Relaxed surfaces of KThY2Sb2Te2 (R-3m)

Miller indices refer to the conventional cell with roughly a = 4.4 Å, c = 46.5 Å. A slab's termination, or an adsorbate's site, needn't be the most stable one. Unless it was free, the lattice is the bulk crystal's, which may come from another functional.

A (01-18) slab (4 K, 8 Sb, 8 Te, 4 Th and 8 Y atoms), relaxed in r2SCAN+rVV10:
32
Lattice="4.4304 0 0 0 18.5071 0 0 0 25.666" pbc="T T F"
Te 0 5.109 7.649
K 2.215 7.916 7.737
Sb 0 14.997 7.936
Te 0 10.733 8.029
Sb 0 0.916 8.078
Y 2.215 3.133 8.229
Y 2.215 12.856 8.345
Th 2.215 17.198 8.361
K 0 5.813 11.059
Y 0 10.598 11.145
Te 2.215 3.14 11.214
Th 0 15.034 11.23
Y 0 0.985 11.298
Te 2.215 8.463 11.266
Sb 2.215 12.755 11.302
Sb 2.215 17.335 11.415
Sb 0 10.611 14.251
Te 0 0.977 14.4
Y 2.215 8.454 14.368
Th 2.215 12.912 14.436
Sb 0 15.191 14.364
Te 0 6.299 14.452
Y 2.215 17.349 14.521
K 2.215 3.626 14.607
Th 0 10.749 17.305
Y 0 15.09 17.321
Y 0 6.306 17.437
Sb 2.215 8.524 17.588
Te 2.215 17.213 17.637
Sb 2.215 12.949 17.73
K 0 1.523 17.929
Te 2.215 4.33 18.017

A (0 1 -1 11) slab (8 K, 16 Sb, 16 Te, 8 Th and 16 Y atoms), relaxed in r2SCAN+rVV10 with the first 26 atoms held:
64
Lattice="8.8608 0 0 2.2152 20.8746 0 0 0 26.9583" pbc="T T F"
Y 2.215 2.132 11.486
Y 6.646 2.132 11.486
Sb 4.43 4.303 11.735
Sb 8.861 4.303 11.735
Th 2.215 6.559 12.062
Th 6.646 6.559 12.062
Sb 4.43 8.814 12.388
Sb 8.861 8.814 12.388
Y 2.215 10.985 12.637
Y 6.646 10.985 12.637
Te 4.43 13.113 12.848
Te 8.861 13.113 12.848
K 2.215 15.703 13.479
K 6.646 15.703 13.479
Te 4.43 18.293 14.11
Te 8.861 18.293 14.11
Y 2.215 20.421 14.321
Y 6.646 20.421 14.321
Sb 2.215 1.717 14.57
Sb 6.646 1.717 14.57
Th 4.43 3.973 14.896
Th 8.861 3.973 14.896
Sb 2.215 6.228 15.223
Sb 6.646 6.228 15.223
Y 4.43 8.399 15.472
Y 8.861 8.399 15.472
K 8.86 0.394 7.801
Te 2.241 2.754 8.388
Te 6.619 2.755 8.388
Y 4.429 4.806 8.849
Y 8.861 4.794 8.849
Sb 2.213 6.992 8.768
Sb 6.647 6.99 8.768
Th 4.431 9.139 9.379
Th 8.859 9.14 9.378
Sb 2.215 11.391 9.421
Sb 6.645 11.393 9.43
Te 2.215 15.629 9.806
Te 6.646 15.604 9.809
Y 4.426 13.559 9.927
Y 8.865 13.559 9.927
K 4.473 18.199 10.596
K 8.818 18.199 10.596
Te 2.215 20.836 11.233
Te 4.43 -0.001 11.269
Te 2.215 10.532 15.69
Te 6.645 10.57 15.725
K 4.387 13.207 16.362
K 8.904 13.207 16.362
Y 4.434 17.847 17.031
Y 8.857 17.847 17.031
Te 2.215 15.802 17.149
Te 6.646 15.777 17.152
Sb 2.216 20.013 17.529
Sb 6.645 20.015 17.537
Th 2.214 1.393 17.58
Th 6.647 1.391 17.581
Y 2.216 5.725 18.109
Y 6.645 5.737 18.11
Sb 4.433 3.54 18.191
Sb 8.859 3.541 18.19
Te 4.404 7.778 18.57
Te 8.888 7.777 18.571
K 6.646 10.138 19.157

A (0 1 -1 11) slab (4 K, 8 Sb, 8 Te, 4 Th and 8 Y atoms), relaxed in r2SCAN+rVV10 with the first 13 atoms held:
32
Lattice="4.4304 0 0 2.2152 20.8746 0 0 0 26.3269" pbc="T T F"
Sb 2.215 14.834 11.104
Th 4.43 17.09 11.431
Sb 2.215 19.345 11.757
Y 2.215 0.641 12.006
Te 4.43 2.77 12.216
K 2.215 5.36 12.848
Te 4.43 7.949 13.479
Y 2.215 10.078 13.69
Sb 4.43 12.249 13.939
Th 2.215 14.504 14.265
Sb 4.43 16.76 14.591
Y 2.215 18.93 14.84
Te 2.215 0.184 15.051
Te 4.43 13.26 7.75
Y 2.215 15.264 8.182
Sb 4.43 17.51 8.155
Th 2.215 19.667 8.745
Sb 2.215 1.044 8.802
Te 2.215 5.265 9.214
Y 4.43 3.227 9.291
K 4.43 7.967 9.711
Te 2.215 10.525 10.657
Y 4.43 12.654 10.747
K 4.43 2.929 15.618
Y 4.43 7.503 16.398
Te 2.215 5.422 16.568
Sb 2.215 9.657 16.912
Th 4.43 11.914 16.953
Y 4.43 16.18 17.454
Sb 2.215 14.052 17.575
Te 2.215 18.273 18.011
K 4.43 20.66 18.395

A (01-12) slab (3 K, 6 Sb, 6 Te, 3 Th and 6 Y atoms), relaxed in r2SCAN+rVV10:
24
Lattice="4.4304 0 0 0 15.6324 0 0 0 29.0024" pbc="T T F"
Te 0 12.126 7.733
Y 2.215 10.629 8.973
Sb 0 8.531 9.81
K 0 14.207 10.402
Th 2.215 6.62 10.884
Sb 0 4.456 11.497
Te 2.215 11.89 11.729
Y 2.215 2.728 12.738
Y 0 9.96 12.683
Te 0 0.65 13.352
Sb 2.215 8.018 13.562
Th 0 5.933 14.501
K 2.215 13.749 14.501
Sb 2.215 3.847 15.44
Te 0 11.216 15.65
Y 0 1.906 16.319
Y 2.215 9.137 16.264
Te 2.215 15.608 17.274
Sb 0 7.41 17.505
Th 2.215 5.245 18.119
K 0 13.291 18.6
Sb 0 3.335 19.192
Y 2.215 1.237 20.029
Te 0 15.372 21.269

A (01-15) slab (6 K, 12 Sb, 12 Te, 6 Th and 12 Y atoms), relaxed in r2SCAN+rVV10 with the first 18 atoms held:
48
Lattice="8.8608 0 0 2.2152 16.695 0 0 0 26.2526" pbc="T T F"
K 4.43 15.225 11.354
K 8.861 15.225 11.354
Te 2.215 12.575 11.64
Te 6.646 12.575 11.64
Y 4.43 10.502 12.165
Y 8.861 10.502 12.165
Sb 2.215 8.375 12.667
Sb 6.646 8.375 12.667
Th 4.43 6.143 13.126
Th 8.861 6.143 13.126
Sb 2.215 3.911 13.585
Sb 6.646 3.911 13.585
Y 4.43 1.785 14.088
Y 8.861 1.785 14.088
Te 4.43 16.406 14.613
Te 8.861 16.406 14.613
K 2.215 13.756 14.898
K 6.646 13.756 14.898
K 2.214 16.276 7.678
Te 4.433 13.77 7.945
Te 8.858 13.767 7.937
Y 2.215 11.938 8.733
Y 6.646 11.954 8.734
Sb 4.433 9.715 9.041
Sb 8.858 9.72 9.052
Th 2.215 7.599 9.749
Th 6.646 7.597 9.749
Sb 4.43 5.361 9.872
Sb 8.861 5.353 9.881
Y 2.234 3.378 10.711
Y 6.626 3.378 10.711
Te 8.861 1.234 10.913
Te 4.43 1.251 10.992
Te 4.43 11.035 15.261
Te 8.861 11.052 15.34
Y 2.234 8.908 15.542
Y 6.627 8.908 15.542
Sb 4.431 6.925 16.381
Sb 8.86 6.933 16.372
Th 2.215 4.689 16.503
Th 6.646 4.687 16.504
Sb 4.428 2.572 17.212
Sb 8.863 2.566 17.201
Y 2.215 0.332 17.519
Y 6.646 0.349 17.52
Te 2.218 15.214 18.316
Te 6.643 15.211 18.308
K 8.862 12.705 18.575
